Relaxed structures from a DFT study of these cases:
- (cyclopentadienyl)trimethoxohafnium adsorbed on a full inhibitor layer of acetylacetone (enol) (bound by Hacac + NH2* → C5H7O2* + NH3; 3.4 per nm²) on amorphous Si3N4 with 4.3 NH2 and 4.3 NH per nm²
- the reaction [C5H7O2]* + HfCp(OMe)3 → OMe* + [C5H7O2]Hf(C5H5)(OMe)2 (HfCp(OMe)3 = (cyclopentadienyl)trimethoxohafnium) at a full inhibitor layer of acetylacetone (enol) (bound by Hacac + NH2* → C5H7O2* + NH3; 3.4 per nm²) on amorphous Si3N4 with 4.3 NH2 and 4.3 NH per nm²
- the reaction N-H* + HfCp(OMe)3 → N-Hf(C5H5)(OMe)2* + MeOH (HfCp(OMe)3 = (cyclopentadienyl)trimethoxohafnium) at a full inhibitor layer of acetylacetone (enol) (bound by Hacac + NH2* → C5H7O2* + NH3; 3.4 per nm²) on amorphous Si3N4 with 4.3 NH2 and 4.3 NH per nm²
- (cyclopentadienyl)trimethoxohafnium adsorbed on a full inhibitor layer of acetylacetone (enol) (bound by Hacac + NH2* → C5H7O2* + NH3; 3.4 per nm²), less one molecule per cell, on amorphous Si3N4 with 4.3 NH2 and 4.3 NH per nm²
- the reaction N-H* + HfCp(OMe)3 → N-Hf(C5H5)(OMe)2* + MeOH (HfCp(OMe)3 = (cyclopentadienyl)trimethoxohafnium) at a full inhibitor layer of acetylacetone (enol) (bound by Hacac + NH2* → C5H7O2* + NH3; 3.4 per nm²), less one molecule per cell, on amorphous Si3N4 with 4.3 NH2 and 4.3 NH per nm²
- the reaction [C5H7O2]* + HfCp(OMe)3 → OMe* + [C5H7O2]Hf(C5H5)(OMe)2 (HfCp(OMe)3 = (cyclopentadienyl)trimethoxohafnium) at a full inhibitor layer of acetylacetone (enol) (bound by Hacac + NH2* → C5H7O2* + NH3; 3.4 per nm²), less one molecule per cell, on amorphous Si3N4 with 4.3 NH2 and 4.3 NH per nm²

They can include metastable forms and reference structures, such as a clean host or a free molecule. Learned potentials proposed many of the starting structures, and made any amorphous part.

A slab (C23H57HfN43O9Si31), relaxed in r2SCAN+rVV10 with the first 39 atoms held:
164
Lattice="10.7284 0 0 0.5929 10.8538 0 0 0 30" pbc="T T F"
H 2.188 4.547 6
H 5.754 2.33 6.18
H 10.494 4.261 6.169
H 3.997 7.335 6.398
H 6.981 8.052 6.418
H 3.483 2.948 6.589
H 6.258 10.457 6.727
H 5.228 4.859 6.786
Si 1.007 4.577 6.898
H 1.956 8.568 7.009
H 10.335 1.802 7.178
N 3.734 6.919 7.282
Si 5.192 1.868 7.478
N 3.711 2.662 7.536
N 8.811 6.255 7.483
H 2.967 10.382 7.474
N 5.474 0.144 7.553
H 8.732 0.884 7.606
H 11.187 8.916 7.608
N 0.959 6.191 7.706
Si 7.428 7.49 7.714
N 8.138 0.096 7.828
Si 4.791 5.75 7.882
Si 2.231 7.385 7.867
N 10.335 8.554 8.019
N 1.193 3.546 8.275
Si 10.277 6.88 8.401
N 3.258 10.443 8.433
Si 10.619 2.415 8.501
N 6.178 6.616 8.522
Si 6.697 0.455 8.707
N 6.376 2.136 8.839
Si 2.889 3.427 8.774
Si 9.291 9.658 8.783
Si 8.696 4.95 8.914
N 7.897 8.588 8.904
N 9.094 3.269 8.985
N 3.942 4.813 9.137
N 2.371 7.853 9.543
N 0.55 1.139 9.548
Si 2.269 0.796 9.614
Si 3.491 9.26 9.631
Si 7.498 3.024 9.843
N 9.78 5.978 9.791
N 7.275 4.739 9.896
N 3.068 2.271 10.009
N 4.986 8.624 10.004
Si 6.643 8.922 10.038
Si 6.425 6.196 10.217
N 7.106 10.534 10.336
N 9.652 10.546 10.296
Si 3.935 5.088 10.831
N 3.435 10.561 10.803
Si 10.538 0.266 10.878
Si 1.972 7.076 11.105
N 7.038 7.588 11.101
N 2.315 5.345 11.321
N 5.016 6.284 11.251
Si 10.02 5.765 11.448
N 7.79 2.447 11.456
Si 8.437 10.363 11.496
Si 3.66 2.451 11.631
N 4.645 3.788 11.607
Si 4.721 7.949 11.625
N 0.985 9.681 11.585
N 0.388 7.055 11.739
N 10.497 4.118 11.788
N 3.05 7.999 12.139
N 4.737 1.267 12.239
N 10.498 1.359 12.244
Si 9.426 2.763 12.286
Si 1.41 4.24 12.333
N 8.989 8.879 12.303
Si 4.382 10.709 12.259
Si 10.656 8.581 12.402
H 5.13 3.978 12.484
N 8.715 6.037 12.545
Si 7.964 7.544 12.508
Si 6.459 1.753 12.556
N 2.213 2.723 12.603
N 5.265 9.283 12.596
Si 2.147 9.368 12.836
N 7.385 0.367 12.898
Si 1.267 1.383 13.2
N 2.939 10.843 13.304
H 5.816 9.287 13.446
H 8.944 5.656 13.461
H 7.787 10.642 13.71
N 6.209 2.86 13.833
H 3.551 6.186 13.829
N 9.064 3.085 13.936
O 1.137 4.91 13.857
H 6.219 5.397 13.905
N 0.869 8.807 13.85
O 7.198 7.853 13.956
H 7.079 3.236 14.201
H 9.65 3.788 14.381
H 3.713 4.523 14.405
H 9.06 2.253 14.513
H 5.599 2.538 14.574
H 0.94 8.162 14.626
C 3.315 5.51 14.658
H 9.573 0.055 14.768
O 0.742 1.638 14.751
C 1.843 5.448 14.836
C 6.55 5.748 14.884
C 6.544 7.222 14.927
H 7.572 5.391 15.031
H 3.414 1.775 15.344
O 6.339 10.18 15.257
O 9.689 5.545 15.405
H 3.798 5.881 15.558
H 5.926 5.313 15.659
C 9.917 10.76 15.819
C 1.411 1.322 15.888
C 5.912 7.929 15.905
H 9.147 9.994 15.899
H 2.498 3.146 15.984
C 1.231 5.925 15.96
C 5.81 9.366 16.023
C 2.678 2.075 16.1
H 8.95 0.854 16.22
C 10.538 5.924 16.223
H 8.065 3.518 16.388
C 11.133 10.338 16.594
C 0.955 0.388 16.743
H 6.564 1.295 16.709
H 1.874 6.339 16.725
H 5.41 7.342 16.664
H 3.892 9.65 16.89
H 3.096 1.892 17.087
C 7.325 3.345 17.157
O 11.174 9.246 17.153
C 4.936 9.851 17.151
H 4.469 0.068 17.283
C 6.539 2.182 17.33
H 9.179 6.976 17.472
H 1.567 0.178 17.612
C 10.082 6.375 17.585
H 0.741 3.605 17.763
H 7.655 10.003 18.037
H 10.834 6.951 18.117
H 5.145 9.322 18.083
C 6.99 4.258 18.191
H 9.826 5.481 18.163
H 7.426 5.236 18.334
C 5.725 2.374 18.475
H 9.212 9.335 18.561
C 0.547 3.28 18.793
H 5.04 1.653 18.898
C 8.385 9.986 18.857
H 1.175 2.404 18.993
O 9.933 2.97 18.972
C 5.998 3.658 18.998
O 8.264 0.416 19.127
Hf 8.15 2.327 19.288
H 0.852 4.087 19.469
H 7.898 9.561 19.743
H 5.555 4.088 19.884
O 7.855 2.621 21.165
H 6.183 3.282 22.173
C 7.182 2.865 22.355
H 7.063 1.938 22.928
H 7.739 3.577 22.973

A slab (C15H43N43O6Si31), relaxed in r2SCAN+rVV10 with the first 39 atoms held:
138
Lattice="10.7284 0 0 0.5929 10.8538 0 0 0 27.5" pbc="T T F"
H 2.188 4.547 6
H 5.754 2.33 6.18
H 10.494 4.261 6.169
H 3.997 7.335 6.398
H 6.981 8.052 6.417
H 3.483 2.948 6.589
H 6.258 10.457 6.727
H 5.228 4.859 6.786
Si 1.007 4.577 6.898
H 1.956 8.568 7.009
H 10.335 1.802 7.178
N 3.734 6.919 7.282
Si 5.192 1.868 7.478
N 3.711 2.662 7.536
N 8.811 6.255 7.483
H 2.967 10.382 7.474
N 5.474 0.144 7.553
H 8.732 0.884 7.605
H 11.187 8.916 7.608
N 0.959 6.191 7.706
Si 7.428 7.49 7.714
N 8.138 0.096 7.828
Si 4.791 5.75 7.882
Si 2.231 7.385 7.867
N 10.335 8.554 8.019
N 1.193 3.546 8.275
Si 10.277 6.88 8.401
N 3.258 10.443 8.433
Si 10.619 2.415 8.501
N 6.178 6.616 8.522
Si 6.697 0.455 8.707
N 6.376 2.136 8.839
Si 2.889 3.427 8.774
Si 9.291 9.658 8.783
Si 8.696 4.95 8.914
N 7.897 8.588 8.904
N 9.094 3.269 8.985
N 3.942 4.813 9.137
N 2.371 7.853 9.543
N 0.545 1.136 9.549
Si 2.264 0.796 9.614
Si 3.49 9.261 9.631
Si 7.5 3.027 9.841
N 9.784 5.973 9.791
N 7.273 4.739 9.891
N 3.065 2.27 10.009
N 4.984 8.627 10.011
Si 6.642 8.919 10.038
Si 6.425 6.196 10.216
N 7.104 10.531 10.337
N 9.649 10.532 10.304
Si 3.936 5.091 10.828
N 3.427 10.56 10.803
Si 10.531 0.266 10.883
Si 1.967 7.076 11.105
N 7.048 7.584 11.091
N 2.315 5.347 11.312
N 5.017 6.287 11.253
Si 10.02 5.765 11.45
N 7.795 2.46 11.457
Si 8.431 10.351 11.502
Si 3.662 2.45 11.629
N 4.645 3.789 11.605
Si 4.714 7.95 11.631
N 0.972 9.686 11.605
N 11.111 7.058 11.741
N 10.508 4.125 11.804
N 3.043 7.995 12.142
N 4.739 1.267 12.236
N 10.499 1.366 12.246
Si 9.43 2.772 12.293
Si 1.424 4.242 12.336
N 8.973 8.869 12.335
Si 4.383 10.705 12.255
Si 10.646 8.577 12.418
Si 6.463 1.759 12.547
H 5.13 3.985 12.479
N 8.705 6.024 12.536
Si 7.943 7.525 12.515
N 2.218 2.719 12.605
N 5.268 9.282 12.597
Si 2.143 9.363 12.842
N 7.396 0.38 12.891
Si 1.271 1.378 13.197
N 2.94 10.839 13.304
H 8.911 5.617 13.445
H 5.74 9.277 13.499
H 7.783 10.66 13.702
N 6.212 2.865 13.831
H 3.67 6.072 13.77
N 9.071 3.117 13.94
O 1.212 4.92 13.861
O 7.095 7.759 13.922
N 0.872 8.788 13.865
H 7.085 3.243 14.197
H 6.217 5.328 14.271
H 9.678 3.802 14.382
H 9.026 2.298 14.532
H 3.8 4.451 14.453
H 5.611 2.518 14.568
C 3.421 5.46 14.643
H 0.987 8.076 14.575
H 9.617 0.196 14.779
O 0.731 1.615 14.751
C 1.946 5.445 14.826
C 6.715 7.225 15.08
H 7.716 5.367 15.202
C 6.692 5.746 15.159
O 6.406 10.184 15.154
H 3.378 1.476 15.313
O 9.808 5.672 15.361
H 3.917 5.881 15.514
H 9.192 9.912 15.689
C 9.779 10.829 15.75
C 1.346 1.285 15.905
C 1.354 5.958 15.944
H 8.499 0.784 16.03
H 2.657 2.954 15.969
H 6.165 5.407 16.049
C 2.707 1.868 16.086
C 6.382 8.023 16.131
C 10.656 6.039 16.182
C 6.412 9.471 16.163
H 2.01 6.353 16.709
C 0.755 0.517 16.848
C 10.796 10.67 16.849
H 3.116 1.627 17.065
H 6.151 7.515 17.06
H 5.732 0.322 17.453
C 10.224 6.644 17.489
H 10.384 7.729 17.469
C 6.484 10.102 17.529
H 9.165 6.455 17.651
H 1.328 0.346 17.752
O 10.529 9.942 17.804
H 7.48 9.916 17.946
H 5.758 9.658 18.213
H 10.812 6.256 18.323

A slab (C15H43N43O6Si31), relaxed in r2SCAN+rVV10 with the first 39 atoms held:
138
Lattice="10.7284 0 0 0.5929 10.8538 0 0 0 27.5" pbc="T T F"
H 2.188 4.547 6
H 5.754 2.33 6.18
H 10.494 4.261 6.169
H 3.997 7.335 6.398
H 6.981 8.052 6.417
H 3.483 2.948 6.589
H 6.258 10.457 6.727
H 5.228 4.859 6.786
Si 1.007 4.577 6.898
H 1.956 8.568 7.009
H 10.335 1.802 7.178
N 3.734 6.919 7.282
Si 5.192 1.868 7.478
N 3.711 2.662 7.536
N 8.811 6.255 7.483
H 2.967 10.382 7.474
N 5.474 0.144 7.553
H 8.732 0.884 7.605
H 11.187 8.916 7.608
N 0.959 6.191 7.706
Si 7.428 7.49 7.714
N 8.138 0.096 7.828
Si 4.791 5.75 7.882
Si 2.231 7.385 7.867
N 10.335 8.554 8.019
N 1.193 3.546 8.275
Si 10.277 6.88 8.401
N 3.258 10.443 8.433
Si 10.619 2.415 8.501
N 6.178 6.616 8.522
Si 6.697 0.455 8.707
N 6.376 2.136 8.839
Si 2.889 3.427 8.774
Si 9.291 9.658 8.783
Si 8.696 4.95 8.914
N 7.897 8.588 8.904
N 9.094 3.269 8.985
N 3.942 4.813 9.137
N 2.371 7.853 9.543
Si 2.257 0.797 9.61
N 0.536 1.132 9.556
Si 3.485 9.263 9.632
Si 7.501 3.026 9.841
N 9.794 5.966 9.79
N 7.275 4.738 9.894
N 3.066 2.266 10.001
N 4.986 8.641 10.011
Si 6.645 8.918 10.039
Si 6.426 6.198 10.215
N 7.106 10.53 10.346
N 9.652 10.51 10.321
Si 3.932 5.097 10.825
N 3.423 10.567 10.799
Si 10.535 0.257 10.901
Si 1.961 7.077 11.11
N 7.053 7.585 11.087
N 5.013 6.294 11.239
N 2.312 5.347 11.315
N 7.802 2.45 11.454
Si 10.023 5.759 11.456
Si 8.427 10.34 11.516
Si 3.666 2.449 11.617
N 4.651 3.787 11.58
Si 4.7 7.954 11.622
N 0.972 9.683 11.638
N 11.102 7.062 11.743
N 10.517 4.123 11.811
N 3.036 7.993 12.141
N 4.747 1.268 12.235
Si 4.39 10.698 12.241
N 10.507 1.363 12.263
Si 9.444 2.77 12.296
H 5.155 3.993 12.44
Si 1.431 4.24 12.351
Si 10.645 8.572 12.442
N 8.957 8.863 12.387
Si 6.465 1.775 12.544
N 8.717 6.034 12.539
Si 7.915 7.516 12.53
N 2.228 2.712 12.592
N 5.29 9.277 12.599
N 7.4 0.393 12.906
Si 2.153 9.349 12.875
Si 1.288 1.374 13.206
H 8.566 5.332 13.255
N 2.959 10.83 13.302
H 5.22 9.032 13.594
H 7.82 10.663 13.713
N 6.214 2.907 13.803
H 3.706 6.079 13.759
N 9.053 3.182 13.913
O 1.241 4.882 13.896
O 6.957 7.566 13.913
N 0.872 8.781 13.891
H 3.846 4.346 14.09
H 7.027 3.391 14.168
H 9.737 3.73 14.438
H 8.772 2.405 14.497
H 5.52 2.703 14.505
C 3.533 5.305 14.509
H 0.995 8.099 14.629
O 0.811 1.622 14.779
H 9.48 0.1 14.912
C 2.09 5.234 14.859
O 4.326 8.269 14.999
H 9.303 8.453 14.989
H 3.477 1.648 15.104
H 9.149 6.707 15.203
C 7.302 7.767 15.192
H 4.143 5.528 15.381
C 8.748 7.673 15.519
C 1.533 1.214 15.854
C 9.332 0.198 15.991
C 2.875 1.848 15.997
O 10.115 4.808 16.03
H 2.754 2.931 16.084
C 1.65 5.517 16.115
C 4.948 8.193 16.061
H 9.249 1.264 16.215
C 6.383 8.032 16.166
H 9.016 10.53 16.291
C 0.305 5.361 16.634
H 8.935 7.806 16.581
C 1.057 0.311 16.734
C 11.099 10.461 16.729
H 2.399 5.878 16.809
H 3.4 1.471 16.873
H 6.795 8.107 17.165
H 3.138 8.442 17.19
C 4.198 8.27 17.37
O 10.973 9.427 17.378
H 1.724 0.01 17.533
H 4.336 7.344 17.936
C 10.807 5.927 18.014
H 10.959 7.012 17.997
H 4.603 9.072 17.994
H 9.797 5.701 18.349
H 0.802 5.515 18.722

A slab (C23H57HfN43O9Si31), relaxed in r2SCAN+rVV10 with the first 39 atoms held:
164
Lattice="10.7284 0 0 0.5929 10.8538 0 0 0 30" pbc="T T F"
H 2.188 4.547 6
H 5.754 2.33 6.18
H 10.494 4.261 6.169
H 3.997 7.335 6.398
H 6.981 8.052 6.417
H 3.483 2.948 6.589
H 6.258 10.457 6.727
H 5.228 4.859 6.786
Si 1.007 4.577 6.898
H 1.956 8.568 7.009
H 10.335 1.802 7.178
N 3.734 6.919 7.282
Si 5.192 1.868 7.478
N 3.711 2.662 7.536
N 8.811 6.255 7.483
H 2.967 10.382 7.474
N 5.474 0.144 7.553
H 8.732 0.884 7.606
H 11.187 8.916 7.608
N 0.959 6.191 7.706
Si 7.428 7.49 7.714
N 8.138 0.096 7.828
Si 4.791 5.75 7.882
Si 2.231 7.385 7.867
N 10.335 8.554 8.019
N 1.193 3.546 8.275
Si 10.277 6.88 8.401
N 3.258 10.443 8.433
Si 10.619 2.415 8.501
N 6.178 6.616 8.522
Si 6.697 0.455 8.707
N 6.376 2.136 8.839
Si 2.889 3.427 8.774
Si 9.291 9.658 8.783
Si 8.696 4.95 8.914
N 7.897 8.588 8.904
N 9.094 3.269 8.985
N 3.942 4.813 9.137
N 2.371 7.853 9.543
N 0.543 1.128 9.541
Si 2.267 0.802 9.615
Si 3.489 9.263 9.634
N 9.783 5.977 9.779
Si 7.494 3.027 9.857
N 7.273 4.74 9.892
N 3.069 2.279 10.03
N 4.988 8.637 10.009
Si 6.644 8.923 10.035
Si 6.428 6.199 10.213
N 7.092 10.537 10.348
N 9.637 10.513 10.313
Si 3.942 5.08 10.825
N 3.447 10.575 10.801
Si 10.519 0.265 10.877
Si 1.975 7.066 11.092
N 7.034 7.593 11.097
N 5.016 6.283 11.235
N 2.321 5.336 11.305
Si 10.034 5.763 11.431
N 7.789 2.484 11.488
Si 8.414 10.346 11.517
N 4.649 3.78 11.629
Si 4.718 7.949 11.617
N 0.971 9.698 11.62
Si 3.651 2.445 11.67
N 10.538 4.124 11.727
N 0.386 7.061 11.709
N 3.045 7.992 12.118
N 10.475 1.378 12.214
Si 9.446 2.805 12.27
Si 1.416 4.233 12.324
Si 4.39 10.699 12.256
N 4.731 1.286 12.358
Si 10.654 8.565 12.406
N 8.968 8.861 12.37
H 5.092 4.03 12.509
N 8.735 6.035 12.515
Si 7.93 7.512 12.521
N 2.194 2.702 12.637
N 5.277 9.273 12.614
Si 6.507 1.821 12.677
Si 2.153 9.342 12.844
N 7.378 0.372 12.905
Si 1.221 1.351 13.198
H 8.596 5.305 13.212
N 2.934 10.832 13.3
H 3.604 6.004 13.358
H 5.254 9.022 13.607
N 9.171 3.384 13.849
H 7.976 10.705 13.77
H 7.106 3.547 13.938
O 1.189 4.901 13.867
O 6.978 7.559 13.912
N 0.894 8.731 13.853
N 6.385 2.828 14.055
H 3.831 4.431 14.15
H 9.926 3.932 14.254
C 3.483 5.46 14.289
H 4.483 1.386 14.4
H 1.042 8 14.538
H 8.817 2.814 14.609
O 0.528 1.455 14.697
C 2.067 5.436 14.711
H 10.059 10.298 14.674
H 9.457 8.014 14.833
H 4.086 5.951 15.033
O 4.412 8.166 15.085
C 7.374 7.716 15.184
H 8.999 6.38 15.306
O 4.584 1.42 15.373
H 3.856 10.678 15.449
C 8.795 7.439 15.482
H 8.93 0.828 15.609
H 2.696 2.561 15.609
C 9.71 10.611 15.657
H 5.807 5.568 15.787
C 1.016 1.302 15.939
C 1.705 5.898 15.942
H 8.793 10.087 15.926
C 4.11 0.218 16.003
H 5.523 10.362 16.046
C 5.065 8.127 16.132
Hf 6.322 2.599 16.226
O 10.281 4.96 16.179
C 6.504 8.015 16.19
C 1.916 2.4 16.35
O 8.272 2.759 16.387
H 1.311 3.31 16.381
H 3.614 4.168 16.513
H 2.491 6.385 16.503
H 9.048 7.683 16.511
C 0.466 5.645 16.641
C 5.703 4.937 16.653
C 10.77 10.303 16.672
C 0.61 0.323 16.776
H 3.817 0.474 17.019
C 4.561 4.174 17.02
O 6.415 0.929 17.212
H 10.129 2.744 17.245
H 6.949 8.059 17.177
H 2.359 2.234 17.329
H 3.33 8.524 17.329
C 9.085 2.621 17.519
C 4.349 8.162 17.46
O 10.612 9.402 17.498
C 6.711 4.699 17.61
H 7.717 5.09 17.563
H 1.114 0.268 17.735
H 4.324 7.146 17.871
H 8.953 1.631 17.975
C 0.379 6.207 18.036
H 0.426 7.3 18.007
C 4.884 3.451 18.187
H 4.882 8.778 18.186
H 8.854 3.381 18.274
H 8.026 10.381 18.312
C 6.57 0.2 18.383
C 6.212 3.773 18.548
H 10.178 5.891 18.508
H 1.228 5.862 18.633
H 6.27 10.442 18.578
H 4.239 2.762 18.711
H 6.72 0.853 19.252
H 6.759 3.354 19.379

A slab (C22H53HfN43O8Si31), relaxed in r2SCAN+rVV10 with the first 39 atoms held:
158
Lattice="10.7284 0 0 0.5929 10.8538 0 0 0 30" pbc="T T F"
H 2.188 4.547 6
H 5.754 2.33 6.18
H 10.494 4.261 6.169
H 3.997 7.335 6.398
H 6.981 8.052 6.417
H 3.483 2.948 6.589
H 6.258 10.457 6.727
H 5.228 4.859 6.786
Si 1.007 4.577 6.898
H 1.956 8.568 7.009
H 10.335 1.802 7.178
N 3.734 6.919 7.282
Si 5.192 1.868 7.478
N 3.711 2.662 7.536
N 8.811 6.255 7.483
H 2.967 10.382 7.474
N 5.474 0.144 7.553
H 8.732 0.884 7.606
H 11.187 8.916 7.608
N 0.959 6.191 7.706
Si 7.428 7.49 7.714
N 8.138 0.096 7.828
Si 4.791 5.75 7.882
Si 2.231 7.385 7.867
N 10.335 8.554 8.019
N 1.193 3.546 8.275
Si 10.277 6.88 8.401
N 3.258 10.443 8.433
Si 10.619 2.415 8.501
N 6.178 6.616 8.522
Si 6.697 0.455 8.707
N 6.376 2.136 8.839
Si 2.889 3.427 8.774
Si 9.291 9.658 8.783
Si 8.696 4.95 8.914
N 7.897 8.588 8.904
N 9.094 3.269 8.985
N 3.942 4.813 9.137
N 2.371 7.853 9.543
N 0.544 1.131 9.544
Si 2.268 0.801 9.615
Si 3.491 9.265 9.634
N 9.786 5.973 9.782
Si 7.495 3.024 9.854
N 7.275 4.739 9.896
N 3.066 2.279 10.02
N 4.992 8.639 10.002
Si 6.648 8.925 10.038
Si 6.429 6.199 10.215
N 7.103 10.536 10.347
N 9.643 10.516 10.315
Si 3.937 5.087 10.828
N 3.444 10.572 10.8
Si 10.526 0.264 10.879
Si 1.97 7.069 11.09
N 7.041 7.593 11.099
N 5.015 6.289 11.237
N 2.314 5.339 11.314
Si 10.026 5.758 11.437
N 7.784 2.465 11.48
Si 8.421 10.354 11.52
N 4.644 3.791 11.63
Si 4.722 7.957 11.61
N 0.977 9.693 11.613
Si 3.659 2.446 11.651
N 11.111 7.056 11.716
N 10.517 4.117 11.757
N 3.049 8.001 12.107
N 10.485 1.368 12.229
N 4.749 1.275 12.264
Si 9.435 2.78 12.277
Si 1.412 4.227 12.329
Si 4.402 10.703 12.257
Si 10.661 8.567 12.404
N 8.976 8.867 12.374
H 5.08 4.026 12.517
N 8.727 6.038 12.523
Si 7.931 7.524 12.528
Si 6.456 1.79 12.635
N 2.203 2.704 12.619
N 5.289 9.274 12.605
Si 2.166 9.353 12.836
N 7.382 0.38 12.916
Si 1.25 1.349 13.191
H 8.596 5.327 13.237
N 2.952 10.832 13.297
H 3.389 6.293 13.419
H 5.27 9.054 13.609
N 0.911 8.732 13.843
H 7.887 10.672 13.752
N 9.123 3.287 13.884
H 7.063 3.538 13.86
O 1.159 4.86 13.886
O 7.009 7.596 13.94
N 6.312 2.847 13.983
H 3.849 4.725 14.112
H 9.868 3.811 14.34
C 3.367 5.687 14.321
H 8.805 2.604 14.562
H 1.051 8.026 14.555
O 0.634 1.466 14.728
C 1.974 5.45 14.753
H 9.533 7.95 14.81
H 10.068 10.007 14.848
H 3.917 6.217 15.085
C 7.442 7.77 15.201
O 4.512 8.461 15.174
H 3.182 2.067 15.344
H 9.005 6.349 15.299
H 5.902 5.626 15.451
C 8.855 7.417 15.475
H 9.272 0.712 15.603
C 9.943 10.507 15.808
C 1.311 1.195 15.863
C 1.568 5.8 16.008
C 2.418 2.143 16.126
Hf 6.311 2.694 16.081
H 2.001 3.154 16.082
O 10.196 4.722 16.175
C 6.61 8.111 16.221
C 5.168 8.242 16.194
H 9.033 10.149 16.292
H 3.712 4.373 16.409
C 5.838 5.065 16.37
O 5.388 1.075 16.502
H 9.143 7.656 16.496
O 8.119 2.28 16.572
H 2.293 6.347 16.597
C 0.963 0.201 16.707
C 0.345 5.426 16.679
C 11.127 10.166 16.663
C 4.691 4.379 16.853
H 4.528 10.582 16.987
H 2.88 1.981 17.094
H 10.091 2.398 17.108
H 7.923 5.152 17.146
H 7.071 8.098 17.201
C 6.896 4.836 17.276
C 4.789 0.238 17.439
O 11.106 9.173 17.392
C 4.45 8.007 17.502
H 3.437 8.409 17.453
H 1.603 0.051 17.569
C 9.106 2.307 17.564
H 4.397 6.925 17.667
H 6.101 10.345 17.788
C 5.049 3.739 18.061
C 10.941 5.923 18.097
H 10.997 7.015 18.114
H 9.073 1.385 18.155
H 8.969 3.165 18.229
H 4.434 0.802 18.312
C 6.405 4.016 18.318
H 4.99 8.423 18.353
H 10.001 5.585 18.529
H 4.396 3.135 18.673
H 1.044 5.552 18.704
H 6.979 3.635 19.15

A slab (C15H43N43O6Si31), relaxed in r2SCAN+rVV10 with the first 39 atoms held:
138
Lattice="10.7284 0 0 0.5929 10.8538 0 0 0 27.5" pbc="T T F"
H 2.188 4.547 6
H 5.754 2.33 6.18
H 10.494 4.261 6.169
H 3.997 7.335 6.398
H 6.981 8.052 6.417
H 3.483 2.948 6.589
H 6.258 10.457 6.727
H 5.228 4.859 6.786
Si 1.007 4.577 6.898
H 1.956 8.568 7.009
H 10.335 1.802 7.178
N 3.734 6.919 7.282
Si 5.192 1.868 7.478
N 3.711 2.662 7.536
N 8.811 6.255 7.483
H 2.967 10.382 7.474
N 5.474 0.144 7.553
H 8.732 0.884 7.605
H 11.187 8.916 7.608
N 0.959 6.191 7.706
Si 7.428 7.49 7.714
N 8.138 0.096 7.828
Si 4.791 5.75 7.882
Si 2.231 7.385 7.867
N 10.335 8.554 8.019
N 1.193 3.546 8.275
Si 10.277 6.88 8.401
N 3.258 10.443 8.433
Si 10.619 2.415 8.501
N 6.178 6.616 8.522
Si 6.697 0.455 8.707
N 6.376 2.136 8.839
Si 2.889 3.427 8.774
Si 9.291 9.658 8.783
Si 8.696 4.95 8.914
N 7.897 8.588 8.904
N 9.094 3.269 8.985
N 3.942 4.813 9.137
N 2.371 7.853 9.543
Si 2.259 0.795 9.613
N 0.538 1.132 9.552
Si 3.485 9.262 9.633
Si 7.5 3.027 9.842
N 9.793 5.967 9.79
N 7.275 4.742 9.895
N 3.066 2.267 10.004
N 4.981 8.632 10.005
Si 6.638 8.926 10.034
Si 6.424 6.2 10.213
N 7.107 10.534 10.339
N 9.651 10.512 10.312
Si 3.939 5.089 10.826
N 3.417 10.562 10.808
Si 10.53 0.258 10.891
Si 1.969 7.077 11.106
N 7.029 7.595 11.095
N 5.016 6.286 11.247
N 2.321 5.347 11.317
N 7.798 2.461 11.455
Si 10.035 5.756 11.453
Si 8.432 10.334 11.509
Si 3.673 2.444 11.618
N 4.656 3.784 11.594
Si 4.724 7.952 11.627
N 0.965 9.68 11.623
N 0.385 7.056 11.746
N 10.526 4.12 11.807
N 3.047 7.997 12.14
N 4.747 1.262 12.232
N 10.506 1.361 12.251
Si 9.439 2.765 12.298
Si 1.438 4.236 12.34
Si 4.381 10.705 12.257
Si 10.645 8.567 12.439
N 8.964 8.847 12.361
Si 6.474 1.754 12.545
H 5.139 3.982 12.468
N 8.734 6.034 12.543
Si 7.926 7.509 12.518
N 2.231 2.71 12.594
N 5.267 9.285 12.594
N 7.416 0.381 12.887
Si 2.143 9.357 12.851
Si 1.276 1.379 13.196
H 8.522 5.294 13.202
N 2.936 10.835 13.314
H 5.734 9.275 13.499
H 3.688 6.138 13.635
H 7.845 10.689 13.725
N 6.216 2.859 13.836
N 9.064 3.188 13.915
O 1.272 4.885 13.894
O 6.981 7.633 13.884
N 0.878 8.769 13.882
H 7.09 3.226 14.207
H 3.926 4.509 14.265
H 9.73 3.819 14.356
C 3.526 5.498 14.506
H 8.946 2.41 14.564
H 5.647 2.466 14.577
H 6.377 5.26 14.61
H 1.002 8.036 14.569
O 0.726 1.695 14.734
C 2.071 5.416 14.805
H 3.179 2.637 15.098
O 6.428 10.152 15.068
C 6.944 7.225 15.153
H 8.01 5.387 15.286
C 6.984 5.759 15.366
H 4.075 5.909 15.351
H 3.222 0.973 15.636
C 1.336 1.92 15.891
C 2.828 1.964 15.884
O 10.04 5.208 15.85
C 1.57 5.906 15.976
C 6.746 9.55 16.099
C 6.848 8.108 16.186
O 9.107 1.619 16.363
H 6.624 5.493 16.36
C 10.916 5.872 16.399
H 2.279 6.389 16.637
H 3.22 2.286 16.846
C 0.619 2.105 17.032
H 7.376 0.056 17.157
C 9.909 2.013 17.206
H 6.87 7.675 17.178
C 7.043 10.352 17.339
H 10.749 7.782 17.366
H 5.662 0.239 17.484
C 10.575 6.728 17.601
H 1.194 2.352 17.916
H 9.53 6.586 17.868
H 7.155 9.742 18.234
H 0.487 6.48 18.451
H 8.324 2.358 18.607
C 9.409 2.429 18.576
H 9.719 3.454 18.793
H 9.842 1.791 19.352
